Relaxed structures from a DFT study of NH3 adsorbed on amorphous Si2N2O with 1.7 NH2, 3.4 OH and 3.4 NH per nm²

They can include metastable forms and reference structures, such as a clean host or a free molecule. Learned potentials proposed many of the starting structures, and made any amorphous part.

A slab (H27N39O18Si35), relaxed in r2SCAN+rVV10 with the first 43 atoms held:
119
Lattice="10.922 0 0 0.0679 10.7905 0 0 0 29" pbc="T T F"
H 0.708 9.594 5
H 10.115 7.177 5.79
N 0.896 10.101 5.853
H 7.609 5.787 5.981
H 4.85 7.588 6.139
H 3.106 3.447 6.18
H 0.412 4.178 6.151
H 6.426 8.573 6.28
H 3.903 5.499 6.486
H 7.761 3.693 6.649
O 9.733 1.228 6.785
H 4.053 0.94 6.923
N 7.094 8.241 6.956
Si 10.594 10.637 6.956
N 2.712 3.195 7.079
Si 4.576 6.609 7.206
Si 7.427 6.565 7.23
Si 10.137 7.73 7.165
N 9.49 9.339 7.226
N 7.232 0.273 7.261
Si 1.631 9.395 7.302
H 3.095 9.39 7.338
N 7.762 3.068 7.436
Si 1.142 3.917 7.402
H 6.286 0.528 7.525
Si 8.35 1.5 7.583
N 0.922 7.84 7.628
Si 3.59 1.934 7.909
Si 7.85 9.495 7.861
N 6.018 6.035 8.082
N 8.939 6.819 8.06
N 0.775 10.541 8.269
N 3.588 7.161 8.469
O 0.424 2.97 8.571
N 1.164 5.246 8.554
Si 1.85 6.815 8.665
O 4.874 2.335 8.835
O 2.588 1.441 9.069
Si 8.107 3.356 9.133
N 8.503 1.684 9.304
N 9.365 4.446 9.44
Si 9.002 6.091 9.548
Si 0.161 4.258 9.594
Si 1.452 0.443 9.61
N 7.653 9.66 9.619
Si 6.159 5.466 9.726
N 6.688 3.83 9.953
Si 3.833 7.182 10.188
Si 7.771 0.539 10.263
Si 5.568 2.568 10.288
O 10.332 6.613 10.294
N 2.102 7.261 10.346
O 2.442 10.037 10.274
N 7.521 6.309 10.381
O 4.797 5.897 10.497
N 0.419 1.039 10.884
N 6.275 1.12 10.984
O 4.397 8.377 11.14
Si 1.797 8.783 11.07
N 0.127 9.111 11.094
O 4.598 3.387 11.279
N 0.416 4.022 11.321
Si 7.959 9.214 11.336
N 8.796 10.731 11.548
Si 10.416 7.64 11.56
Si 10.465 10.62 11.708
Si 0.822 2.415 11.863
Si 7.991 6.406 12.021
N 8.814 7.907 11.982
N 2.451 2.235 12.278
Si 5.932 0.195 12.472
N 6.644 9.345 12.453
Si 3.66 3.392 12.566
Si 10.748 5.069 12.707
N 0.362 6.738 12.704
N 2.311 8.679 12.717
Si 3.984 8.987 12.653
N 4.317 10.693 12.74
N 8.979 5.152 12.755
O 3.151 4.832 13.082
O 10.91 2.16 13.262
N 6.844 6.429 13.267
O 10.723 10.492 13.333
Si 3.241 1.139 13.371
O 6.581 1.037 13.733
Si 6.431 8.078 13.705
N 4.354 2.446 13.838
Si 1.372 7.676 13.775
O 6.79 3.752 14.042
Si 7.731 5.079 13.994
N 4.766 8.219 13.95
N 0.596 4.578 14.164
Si 0.329 0.907 14.272
Si 5.968 2.389 14.407
H 4.226 7.484 14.404
N 2.035 0.691 14.477
H 0.326 3.683 14.545
Si 2.24 5.016 14.457
H 10.832 9.15 14.492
N 2.346 6.681 14.783
O 0.488 8.479 14.888
O 7.327 8.409 15.042
H 2.311 10.785 15.183
H 3.326 3.365 15.411
H 7.771 7.627 15.404
N 8.356 5.436 15.545
H 9.353 5.617 15.576
O 10.589 1.028 15.703
O 2.838 4.153 15.698
H 2.198 6.918 15.758
H 8.022 10.1 15.861
H 9.663 0.617 15.966
N 6.084 2.225 16.116
H 8.096 4.857 16.33
N 8.328 0.06 16.44
H 7.664 0.831 16.421
H 5.512 1.498 16.528
H 5.943 3.071 16.651
H 8.452 10.504 17.39

A slab (H27N39O18Si35), relaxed in r2SCAN+rVV10 with the first 43 atoms held:
119
Lattice="10.922 0 0 0.0679 10.7905 0 0 0 29" pbc="T T F"
H 0.708 9.594 5
H 10.115 7.177 5.79
N 0.896 10.101 5.853
H 7.609 5.787 5.981
H 4.85 7.588 6.139
H 3.106 3.447 6.18
H 0.412 4.178 6.151
H 6.426 8.573 6.28
H 3.903 5.499 6.486
H 7.761 3.693 6.649
O 9.733 1.228 6.785
H 4.053 0.94 6.923
N 7.094 8.241 6.956
Si 10.594 10.637 6.956
N 2.712 3.195 7.079
Si 4.576 6.609 7.206
Si 7.427 6.565 7.23
Si 10.137 7.73 7.165
N 9.49 9.339 7.226
N 7.232 0.273 7.261
Si 1.631 9.395 7.302
H 3.095 9.39 7.338
N 7.762 3.068 7.436
Si 1.142 3.917 7.402
H 6.286 0.528 7.525
Si 8.35 1.5 7.583
N 0.922 7.84 7.628
Si 3.59 1.934 7.909
Si 7.85 9.495 7.861
N 6.018 6.035 8.082
N 8.939 6.819 8.06
N 0.775 10.541 8.269
N 3.588 7.161 8.469
O 0.424 2.97 8.571
N 1.164 5.246 8.554
Si 1.85 6.815 8.665
O 4.874 2.335 8.835
O 2.588 1.441 9.069
Si 8.107 3.356 9.133
N 8.503 1.684 9.304
N 9.365 4.446 9.44
Si 9.002 6.091 9.548
Si 0.161 4.258 9.594
Si 1.458 0.439 9.61
N 7.654 9.656 9.608
Si 6.162 5.465 9.729
N 6.686 3.827 9.953
Si 3.831 7.17 10.188
Si 7.768 0.535 10.252
Si 5.57 2.563 10.289
O 10.334 6.605 10.297
N 2.101 7.252 10.348
O 2.45 10.031 10.268
N 7.523 6.307 10.39
O 4.792 5.882 10.495
N 0.435 1.038 10.892
N 6.264 1.102 10.955
O 4.387 8.364 11.143
Si 1.804 8.778 11.067
N 0.134 9.108 11.071
O 4.614 3.348 11.321
N 0.419 4.019 11.323
Si 7.958 9.21 11.315
N 8.798 10.726 11.533
Si 10.42 7.644 11.555
Si 10.466 10.612 11.69
Si 0.832 2.415 11.873
Si 8 6.415 12.034
N 8.82 7.917 11.974
N 2.453 2.237 12.335
Si 5.914 0.177 12.434
N 6.623 9.332 12.401
Si 3.69 3.365 12.618
Si 10.746 5.082 12.705
N 0.36 6.75 12.708
N 2.308 8.677 12.719
Si 3.983 8.975 12.658
N 4.302 10.685 12.743
N 8.987 5.167 12.769
O 3.214 4.819 13.13
O 10.904 2.141 13.267
N 6.856 6.441 13.284
O 10.715 10.454 13.314
Si 3.232 1.119 13.416
O 6.594 0.997 13.683
Si 6.446 8.093 13.689
O 6.819 3.672 13.807
Si 1.372 7.678 13.78
N 4.357 2.412 13.914
Si 7.699 5.034 13.969
N 4.777 8.214 13.953
N 0.619 4.565 14.134
Si 0.295 0.865 14.251
Si 6.013 2.366 14.365
H 0.381 3.631 14.43
H 4.251 7.465 14.398
N 2.001 0.66 14.506
Si 2.245 5.013 14.458
H 10.779 9.084 14.563
N 2.349 6.677 14.783
O 0.519 8.478 14.922
O 7.404 8.463 14.967
H 7.564 9.401 15.108
H 2.261 10.707 15.169
H 3.381 3.423 15.468
O 10.401 0.923 15.625
N 8.197 5.131 15.596
O 2.76 4.125 15.727
H 2.196 6.913 15.757
H 8.547 6.034 15.892
N 6.195 2.373 16.067
H 10.525 1.753 16.184
H 7.524 4.781 16.267
H 7.129 2.195 16.415
H 10.105 3.95 16.494
H 5.537 1.829 16.608
H 0.754 3.596 16.82
N 10.72 3.267 16.936
H 10.517 3.266 17.928

A slab (H27N39O18Si35), relaxed in r2SCAN+rVV10 with the first 43 atoms held:
119
Lattice="10.922 0 0 0.0679 10.7905 0 0 0 29" pbc="T T F"
H 0.708 9.594 5
H 10.115 7.177 5.79
N 0.896 10.101 5.853
H 7.609 5.787 5.981
H 4.85 7.588 6.139
H 3.106 3.447 6.18
H 0.412 4.178 6.151
H 6.426 8.573 6.28
H 3.903 5.499 6.486
H 7.761 3.693 6.649
O 9.733 1.228 6.785
H 4.053 0.94 6.923
N 7.094 8.241 6.956
Si 10.594 10.637 6.956
N 2.712 3.195 7.079
Si 4.576 6.609 7.206
Si 7.427 6.565 7.23
Si 10.137 7.73 7.165
N 9.49 9.339 7.226
N 7.232 0.273 7.261
Si 1.631 9.395 7.302
H 3.095 9.39 7.338
N 7.762 3.068 7.436
Si 1.142 3.917 7.402
H 6.286 0.528 7.525
Si 8.35 1.5 7.583
N 0.922 7.84 7.628
Si 3.59 1.934 7.909
Si 7.85 9.495 7.861
N 6.018 6.035 8.082
N 8.939 6.819 8.06
N 0.775 10.541 8.269
N 3.588 7.161 8.469
O 0.424 2.97 8.571
N 1.164 5.246 8.554
Si 1.85 6.815 8.665
O 4.874 2.335 8.835
O 2.588 1.441 9.069
Si 8.107 3.356 9.133
N 8.503 1.684 9.304
N 9.365 4.446 9.44
Si 9.002 6.091 9.548
Si 0.161 4.258 9.594
Si 1.454 0.442 9.61
N 7.655 9.654 9.616
Si 6.158 5.463 9.726
N 6.686 3.827 9.954
Si 3.832 7.178 10.187
Si 7.766 0.534 10.255
Si 5.568 2.562 10.293
O 10.332 6.613 10.293
N 2.1 7.259 10.346
O 2.443 10.035 10.272
N 7.521 6.309 10.376
O 4.792 5.889 10.495
N 0.429 1.042 10.89
N 6.263 1.099 10.961
O 4.391 8.374 11.14
Si 1.799 8.782 11.069
N 0.128 9.112 11.097
O 4.617 3.361 11.322
N 0.425 4.023 11.321
Si 7.957 9.211 11.332
N 8.794 10.729 11.54
Si 10.417 7.64 11.56
Si 10.462 10.623 11.701
Si 0.836 2.419 11.867
Si 7.992 6.408 12.014
N 8.816 7.908 11.982
N 2.459 2.233 12.313
N 6.638 9.331 12.443
Si 5.926 0.183 12.457
Si 3.679 3.376 12.613
Si 10.749 5.071 12.706
N 0.366 6.738 12.701
N 2.308 8.68 12.718
Si 3.982 8.983 12.655
N 8.986 5.161 12.751
N 4.31 10.689 12.752
O 3.17 4.82 13.122
N 6.825 6.412 13.236
O 10.906 2.174 13.259
O 10.71 10.5 13.332
Si 3.236 1.128 13.409
O 6.6 1.034 13.682
Si 6.424 8.059 13.693
Si 1.373 7.673 13.771
N 4.35 2.426 13.906
O 6.813 3.698 13.888
N 4.761 8.207 13.947
Si 7.705 5.05 13.953
N 0.59 4.582 14.167
Si 0.301 0.925 14.267
Si 5.995 2.374 14.391
H 4.224 7.469 14.396
H 10.868 9.184 14.393
N 2.004 0.685 14.498
H 0.324 3.684 14.539
Si 2.233 5.013 14.477
N 2.333 6.683 14.79
O 0.471 8.506 14.858
O 7.323 8.347 15.039
H 2.272 10.783 15.21
H 7.724 7.526 15.375
H 3.38 3.428 15.476
N 8.261 5.389 15.536
O 10.47 1.097 15.657
O 2.792 4.154 15.734
H 9.266 5.43 15.651
H 2.217 6.929 15.766
H 9.936 0.329 16.077
N 6.137 2.347 16.094
H 8.469 9.552 16.132
H 7.836 4.894 16.309
H 7.062 2.18 16.467
H 5.469 1.794 16.61
H 9.957 9.081 16.603
N 9.277 9.831 16.688
H 8.991 9.885 17.657

A slab (H27N39O18Si35), relaxed in r2SCAN+rVV10 with the first 43 atoms held:
119
Lattice="10.922 0 0 0.0679 10.7905 0 0 0 29" pbc="T T F"
H 0.708 9.594 5
H 10.115 7.177 5.79
N 0.896 10.101 5.853
H 7.609 5.787 5.981
H 4.85 7.588 6.139
H 3.106 3.447 6.18
H 0.412 4.178 6.151
H 6.426 8.573 6.28
H 3.903 5.499 6.486
H 7.761 3.693 6.649
O 9.733 1.228 6.785
H 4.053 0.94 6.923
N 7.094 8.241 6.956
Si 10.594 10.637 6.956
N 2.712 3.195 7.079
Si 4.576 6.609 7.206
Si 7.427 6.565 7.23
Si 10.137 7.73 7.165
N 9.49 9.339 7.226
N 7.232 0.273 7.261
Si 1.631 9.395 7.302
H 3.095 9.39 7.338
N 7.762 3.068 7.436
Si 1.142 3.917 7.402
H 6.286 0.528 7.525
Si 8.35 1.5 7.583
N 0.922 7.84 7.628
Si 3.59 1.934 7.909
Si 7.85 9.495 7.861
N 6.018 6.035 8.082
N 8.939 6.819 8.06
N 0.775 10.541 8.269
N 3.588 7.161 8.469
O 0.424 2.97 8.571
N 1.164 5.246 8.554
Si 1.85 6.815 8.665
O 4.874 2.335 8.835
O 2.588 1.441 9.069
Si 8.107 3.356 9.133
N 8.503 1.684 9.304
N 9.365 4.446 9.44
Si 9.002 6.091 9.548
Si 0.161 4.258 9.594
Si 1.454 0.443 9.61
N 7.654 9.655 9.617
Si 6.159 5.465 9.726
N 6.687 3.828 9.954
Si 3.833 7.183 10.188
Si 7.767 0.536 10.257
Si 5.568 2.563 10.291
O 10.333 6.614 10.291
N 2.101 7.261 10.346
O 2.443 10.037 10.274
N 7.521 6.31 10.377
O 4.795 5.896 10.497
N 0.427 1.042 10.888
N 6.265 1.104 10.966
O 4.389 8.381 11.141
Si 1.799 8.783 11.07
N 0.128 9.112 11.098
O 4.607 3.371 11.303
N 0.423 4.022 11.32
Si 7.958 9.212 11.334
N 8.796 10.729 11.543
Si 10.417 7.639 11.559
Si 10.463 10.623 11.702
Si 0.834 2.418 11.865
Si 7.991 6.407 12.016
N 8.816 7.907 11.982
N 2.457 2.233 12.307
N 6.64 9.335 12.449
Si 5.93 0.188 12.464
Si 3.675 3.384 12.596
Si 10.744 5.067 12.704
N 8.978 5.152 12.748
N 0.364 6.734 12.7
N 2.306 8.681 12.719
Si 3.98 8.989 12.658
N 4.314 10.695 12.759
O 3.158 4.827 13.103
N 6.831 6.419 13.244
O 10.903 2.173 13.256
O 10.72 10.501 13.333
Si 3.24 1.139 13.412
O 6.616 1.042 13.683
Si 6.423 8.065 13.697
Si 1.371 7.671 13.77
N 4.351 2.444 13.888
O 6.76 3.73 13.939
N 4.76 8.207 13.945
Si 7.7 5.051 13.96
N 0.589 4.58 14.166
Si 0.307 0.928 14.268
Si 5.984 2.357 14.405
H 4.221 7.471 14.397
H 10.869 9.184 14.391
N 2.009 0.71 14.508
H 0.316 3.688 14.547
Si 2.233 5.013 14.467
N 2.333 6.681 14.79
O 0.463 8.498 14.856
O 7.316 8.353 15.048
H 2.227 0.077 15.268
H 3.302 3.36 15.431
H 7.708 7.533 15.392
N 8.291 5.386 15.532
H 9.296 5.504 15.593
O 10.476 1.096 15.66
O 2.817 4.152 15.716
H 2.209 6.926 15.765
H 9.934 0.334 16.074
N 6.096 2.095 16.08
H 8.459 9.542 16.14
H 7.972 4.805 16.295
H 6.884 1.591 16.454
H 9.962 9.088 16.579
N 9.274 9.829 16.683
H 5.7 2.729 16.754
H 9.006 9.869 17.659

A slab (H24N38O18Si35), relaxed in r2SCAN+rVV10 with the first 43 atoms held:
115
Lattice="10.922 0 0 0.0679 10.7905 0 0 0 29" pbc="T T F"
H 0.708 9.594 5
H 10.115 7.177 5.79
N 0.896 10.101 5.853
H 7.609 5.787 5.981
H 4.85 7.588 6.139
H 3.106 3.447 6.18
H 0.412 4.178 6.151
H 6.426 8.573 6.28
H 3.903 5.499 6.486
H 7.761 3.693 6.649
O 9.733 1.228 6.785
H 4.053 0.94 6.923
N 7.094 8.241 6.956
Si 10.594 10.637 6.956
N 2.712 3.195 7.079
Si 4.576 6.609 7.206
Si 7.427 6.565 7.23
Si 10.137 7.73 7.165
N 9.49 9.339 7.226
N 7.232 0.273 7.261
Si 1.631 9.395 7.302
H 3.095 9.39 7.338
N 7.762 3.068 7.436
Si 1.142 3.917 7.402
H 6.286 0.528 7.525
Si 8.35 1.5 7.583
N 0.922 7.84 7.628
Si 3.59 1.934 7.909
Si 7.85 9.495 7.861
N 6.018 6.035 8.082
N 8.939 6.819 8.06
N 0.775 10.541 8.269
N 3.588 7.161 8.469
O 0.424 2.97 8.571
N 1.164 5.246 8.554
Si 1.85 6.815 8.665
O 4.874 2.335 8.835
O 2.588 1.441 9.069
Si 8.107 3.356 9.133
N 8.503 1.684 9.304
N 9.365 4.446 9.44
Si 9.002 6.091 9.548
Si 0.161 4.258 9.594
Si 1.458 0.44 9.608
N 7.651 9.657 9.613
Si 6.162 5.466 9.729
N 6.686 3.828 9.954
Si 3.834 7.177 10.188
Si 7.765 0.536 10.253
Si 5.567 2.564 10.289
O 10.337 6.606 10.29
N 2.103 7.256 10.347
O 2.451 10.036 10.271
N 7.522 6.309 10.388
O 4.795 5.89 10.498
N 0.431 1.041 10.884
N 6.265 1.106 10.964
O 4.391 8.375 11.141
Si 1.806 8.781 11.067
N 0.135 9.107 11.07
O 4.599 3.359 11.302
N 0.42 4.018 11.322
Si 7.957 9.213 11.328
Si 10.424 7.64 11.55
N 8.798 10.731 11.534
Si 10.465 10.613 11.677
Si 0.831 2.416 11.867
Si 7.999 6.416 12.031
N 8.825 7.915 11.972
N 2.45 2.229 12.328
N 6.637 9.343 12.434
Si 5.926 0.189 12.457
Si 3.678 3.374 12.602
Si 10.745 5.072 12.707
N 0.363 6.741 12.701
N 2.309 8.681 12.718
Si 3.986 8.98 12.66
N 8.981 5.154 12.753
N 4.312 10.689 12.759
O 3.173 4.822 13.102
O 10.902 2.146 13.264
N 6.873 6.457 13.294
O 10.724 10.467 13.304
Si 3.243 1.13 13.418
O 6.61 1.04 13.685
Si 6.446 8.104 13.719
Si 1.373 7.673 13.775
N 4.358 2.429 13.89
O 6.729 3.766 13.927
N 4.773 8.212 13.95
Si 7.715 5.061 13.985
Si 0.329 0.873 14.229
N 0.604 4.574 14.153
Si 6.006 2.376 14.393
H 4.244 7.467 14.399
N 2.013 0.675 14.52
H 0.329 3.686 14.542
Si 2.244 5.013 14.463
H 10.782 9.094 14.512
N 2.348 6.679 14.782
O 0.494 8.473 14.898
O 7.337 8.526 15.026
H 2.281 10.743 15.203
H 3.334 3.371 15.431
H 7.752 7.787 15.484
N 8.303 5.268 15.567
H 9.544 0.862 15.653
O 10.501 0.959 15.659
O 2.819 4.146 15.711
H 9.269 5.553 15.667
H 2.208 6.919 15.757
N 6.298 2.189 16.064
H 8.067 4.577 16.264
H 6.24 1.256 16.443
H 5.913 2.853 16.719
